Relaxed surfaces of Ba4LiTa3N8 (P21/c)

Miller indices refer to the conventional cell with roughly a = 6.0 Å, b = 11.8 Å, c = 16.3 Å, beta = 90.5°. A slab's termination, or an adsorbate's site, needn't be the most stable one. Unless it was free, the lattice is the bulk crystal's, which may come from another functional.

A (001) slab (16 Ba, 4 Li, 32 N and 12 Ta atoms), relaxed in r2SCAN:
64
Lattice="6.0041 0 0 0 11.8689 0 0 0 31.9984" pbc="T T F"
Ba 3.709 7.592 7.493
N 2.301 9.611 7.878
Ba 4.226 11.295 8.619
N 5.237 9.037 8.797
Ta 1.118 8.941 9.179
Li 1.612 2.28 9.395
N 1.907 7.123 9.378
N 0.531 0.82 9.791
N 1.629 3.962 10.242
Ba 4.842 3.014 10.409
Ta 1.34 5.796 10.7
N 1.457 9.802 10.944
N 5.414 5.924 11.068
Ba 3.951 8.578 11.177
Ta 1.418 11.74 11.173
N 3.283 0.561 11.43
N 2.403 6.117 12.341
Ba 1.735 2.919 12.695
Ta 4.32 5.631 12.66
N 0.424 0.263 12.823
N 4.429 3.698 12.943
Ta 4.47 0.013 12.996
N 4.252 10.089 13.512
Ba 0.841 8.941 13.638
N 4.998 6.631 14.085
N 4.013 1.031 14.599
Ta 4.471 2.964 14.809
Li 4.1 8.322 14.784
Ba 1.338 5.653 15.131
Ba 1.472 1.029 15.616
N 0.143 3.163 15.617
N 3.192 3.679 16.005
N 2.473 8.19 15.993
N 5.522 8.706 16.381
Ba 4.194 10.839 16.382
Ba 4.327 6.216 16.867
Li 1.565 3.547 17.214
Ta 1.194 8.905 17.189
N 1.652 10.838 17.4
N 0.667 5.238 17.914
Ba 4.824 2.928 18.36
N 1.413 1.78 18.486
Ta 1.195 11.856 19.003
N 1.236 8.171 19.055
N 5.241 11.606 19.175
Ta 1.345 6.238 19.339
Ba 3.93 8.95 19.303
N 3.262 5.752 19.658
N 2.382 11.307 20.569
Ta 4.247 0.128 20.826
Ba 1.714 3.291 20.821
N 0.251 5.945 20.93
N 4.208 2.067 21.054
Ta 4.325 6.072 21.298
Ba 0.823 8.854 21.589
N 4.037 7.907 21.756
N 5.134 11.049 22.207
N 3.758 4.746 22.62
Li 4.053 9.588 22.603
Ta 4.547 2.928 22.819
N 0.429 2.832 23.201
Ba 1.439 0.574 23.38
N 3.364 2.258 24.12
Ba 1.956 4.277 24.505

A (010) slab (16 Ba, 4 Li, 32 N and 12 Ta atoms), relaxed in r2SCAN with the first 26 atoms held:
64
Lattice="6.0041 0 0 0.1695 16.294 0 0 0 27.2949" pbc="T T F"
N 0.824 11.27 11.397
Ta 1.294 5.236 11.621
Ta 4.88 11.058 11.666
N 2.419 3.612 11.892
N 5.349 5.024 11.89
Ta 1.828 12.896 11.892
Ba 4.684 15.419 11.939
N 5.079 1.955 12.33
N 1.814 6.783 12.683
Ba 4.442 7.707 12.741
N 4.673 10.51 13.461
N 1.702 13.136 13.834
N 2.846 16.246 13.92
Li 4.321 1.162 14.012
N 5.887 15.804 14.308
Ba 1.099 2.247 14.571
Ba 4.267 4.68 14.575
Ba 4.352 12.827 14.647
Ta 1.563 15.015 14.568
Ta 1.478 6.868 14.654
Ba 1.183 10.394 14.65
N 5.802 7.657 14.914
Li 4.405 9.309 15.21
N 2.761 8.099 15.301
N 1.617 4.989 15.387
N 4.589 2.363 15.761
Ba 1.329 9.964 6.829
N 5.089 11.095 7.807
N 2.965 8.494 8.149
Li 1.578 7.15 8.311
N 6.001 8.226 8.276
Ta 4.571 9.438 8.643
Ba 1.724 3.227 8.745
Ta 4.774 1.198 8.753
N 0.57 0.843 8.996
Ba 4.645 6.141 9.124
Ba 5.191 13.377 9.104
Li 1.988 15.551 9.29
N 4.388 3.042 9.416
N 3.888 16.118 9.421
N 1.469 5.703 9.784
Ba 1.61 8.854 10.575
N 4.414 9.461 10.653
N 1.169 14.381 10.906
Ta 4.339 3.374 11.387
N 3.782 12.702 11.46
Ba 1.468 0.835 11.585
N 2.981 11.555 16.391
N 1.95 14.679 16.512
Ba 4.467 15.933 16.635
N 6.033 12.003 17.18
Ta 1.745 4.864 17.334
Ta 1.811 12.864 17.3
Ba 4.651 7.073 17.493
Ta 4.748 2.943 17.564
N 3.652 4.58 17.609
N 0.688 3.277 17.887
Ta 4.267 11.417 17.913
N 1.246 6.55 18.013
Ba 1.628 9.145 17.995
N 4.254 9.598 18.314
N 4.131 1.455 18.575
N 2.93 12.579 18.807
Ba 1.731 1.444 19.269

A (10-2) slab (48 Ba, 12 Li, 96 N and 36 Ta atoms), relaxed in r2SCAN with the first 76 atoms held:
192
Lattice="11.8689 0 0 0 20.1407 0 0 0 30.3827" pbc="T T F"
Ba 8.862 2.357 12.544
N 8.211 5.141 12.471
Ba 8.941 12.427 12.544
N 9.592 15.211 12.471
N 0.246 1.438 12.768
N 11.623 9.15 12.757
N 5.688 11.508 12.768
N 6.181 19.22 12.757
Ba 3.007 8.231 12.981
Ba 2.928 18.301 12.981
N 3.658 5.447 13.054
N 2.277 15.517 13.054
Ba 6.23 6.891 13.472
Ba 11.574 16.961 13.472
Ba 10.771 6.447 13.601
Ba 7.032 16.517 13.601
Ba 2.931 1.795 13.845
Ba 3.003 11.865 13.845
N 6.183 2.029 14.414
N 11.62 12.099 14.414
Ta 5.912 0.054 14.458
Ta 11.62 0.712 14.536
Li 8.303 5.129 14.512
Ta 0.022 10.125 14.458
Ta 6.183 10.782 14.536
Li 9.501 15.2 14.512
N 9.678 0.444 14.575
N 1.04 4.938 14.594
N 8.125 10.514 14.575
N 4.894 15.009 14.594
N 8.599 7.286 14.672
N 9.205 17.356 14.672
Ta 3.01 5.204 14.816
N 5.248 9.184 14.791
Ta 2.924 15.275 14.816
N 0.687 19.254 14.791
N 1.817 9.802 14.947
N 4.117 19.872 14.947
N 10.052 4.315 15.435
N 7.751 14.385 15.435
N 6.621 4.933 15.592
Ta 8.859 8.912 15.566
N 11.182 15.003 15.592
Ta 8.945 18.983 15.566
N 3.27 6.831 15.711
N 2.664 16.901 15.711
Ta 5.686 3.335 15.846
N 3.743 3.602 15.808
N 10.829 9.179 15.788
Ta 0.249 13.405 15.846
N 2.191 13.673 15.808
N 6.974 19.249 15.788
Ta 11.847 3.992 15.924
Li 3.566 8.988 15.871
Ta 5.956 14.063 15.924
Li 2.368 19.058 15.871
N 0.249 2.018 15.968
N 5.686 12.088 15.968
Ba 8.866 2.252 16.537
Ba 8.938 12.322 16.537
Ba 1.098 7.67 16.782
Ba 4.837 17.74 16.782
Ba 5.639 7.226 16.911
Ba 0.295 17.296 16.911
N 8.211 8.67 17.328
N 9.592 18.741 17.328
Ba 8.862 5.886 17.401
Ba 8.941 15.956 17.401
N 6.181 2.609 17.615
N 0.246 4.967 17.625
N 11.623 12.679 17.615
N 5.688 15.037 17.625
Ba 2.928 1.689 17.839
Ba 3.007 11.76 17.839
N 3.658 8.976 17.912
N 2.277 19.046 17.912
Ba 3.215 5.679 8.231
N 0.637 6.031 8.227
N 5.011 7.798 8.24
Ba 2.72 15.75 8.231
N 5.298 16.102 8.227
N 0.923 17.868 8.24
N 4.086 1.679 8.359
N 1.848 11.75 8.359
Ba 11.22 3.88 8.509
Ba 6.584 13.95 8.509
Ba 6.401 2.831 8.642
Ba 2.755 9.26 8.599
Ba 11.402 12.902 8.642
Ba 3.179 19.331 8.599
Ta 6.13 8.286 9.621
Ta 11.673 18.357 9.621
Li 9.064 1.573 9.748
N 0.254 8.959 9.673
Li 8.74 11.644 9.748
N 5.68 19.029 9.673
N 8.853 3.724 9.772
Ta 0.328 6.988 9.836
N 8.95 13.794 9.772
Ta 5.606 17.058 9.836
Ta 3.326 2.312 9.927
Ta 2.609 12.383 9.927
N 10.688 0.115 9.98
N 1.299 2.236 9.981
N 7.115 10.186 9.98
N 4.636 12.306 9.981
N 4.081 4.051 10.156
N 1.853 14.122 10.156
N 7.382 6.905 10.26
N 10.421 16.975 10.26
Ta 8.731 5.439 10.689
N 1.959 6.626 10.735
Ta 9.072 15.51 10.689
N 3.975 16.697 10.735
N 7.289 1.224 10.759
N 10.619 6.108 10.767
N 10.514 11.295 10.759
N 7.185 16.178 10.767
Ta 0.396 0.774 10.931
N 4.773 9.062 10.888
Ta 5.539 10.844 10.931
N 1.162 19.133 10.888
Ta 5.751 0.141 11.118
Li 3.633 5.741 11.145
Ta 0.183 10.211 11.118
Li 2.302 15.811 11.145
N 4.136 1.253 11.433
Ba 9.096 8.811 11.426
N 1.799 11.324 11.433
Ba 8.707 18.882 11.426
Ba 1.204 4.354 11.875
Ba 4.73 14.425 11.875
Ba 5.673 3.691 12.216
Ba 0.261 13.762 12.216
Ba 11.608 0.355 18.167
Ba 6.196 10.426 18.167
Ba 10.665 9.762 18.508
Ba 7.138 19.833 18.508
N 10.07 2.793 18.95
N 7.733 12.863 18.95
Ba 2.773 5.306 18.957
Ba 3.162 15.376 18.957
Li 8.236 8.376 19.238
Li 9.567 18.446 19.238
Ta 11.686 3.905 19.265
Ta 6.118 13.976 19.265
Ta 6.33 3.273 19.451
N 7.096 5.055 19.495
Ta 11.473 13.343 19.451
N 10.707 15.125 19.495
N 1.355 2.822 19.623
N 9.91 7.49 19.648
N 1.25 8.009 19.616
N 4.58 12.892 19.623
N 7.893 17.561 19.648
N 4.684 18.079 19.616
Ta 3.138 8.677 19.694
Ta 2.797 18.748 19.694
N 4.486 7.212 20.123
N 1.448 17.282 20.123
N 7.788 10.065 20.227
N 10.015 20.136 20.227
N 7.233 1.811 20.402
N 4.754 3.931 20.402
N 10.57 11.881 20.402
N 1.18 14.002 20.402
Ta 9.26 1.734 20.456
Ta 11.541 7.129 20.547
Ta 8.543 11.805 20.456
Ta 6.262 17.199 20.547
N 2.919 0.322 20.611
Li 3.129 2.473 20.635
N 3.015 10.393 20.611
Li 2.805 12.543 20.635
N 11.615 5.158 20.71
N 6.188 15.229 20.71
Ta 5.739 5.831 20.761
Ta 0.195 15.901 20.761
Ba 0.467 1.215 21.741
Ba 5.468 11.285 21.741
Ba 9.114 4.857 21.783
Ba 8.689 14.927 21.783
Ba 5.285 0.166 21.874
Ba 0.649 10.237 21.874
N 10.021 2.367 22.024
N 7.783 12.438 22.024
N 6.858 6.319 22.142
N 10.946 16.389 22.142
N 11.232 8.085 22.155
Ba 8.654 8.437 22.152
N 6.571 18.156 22.155
Ba 9.149 18.508 22.152
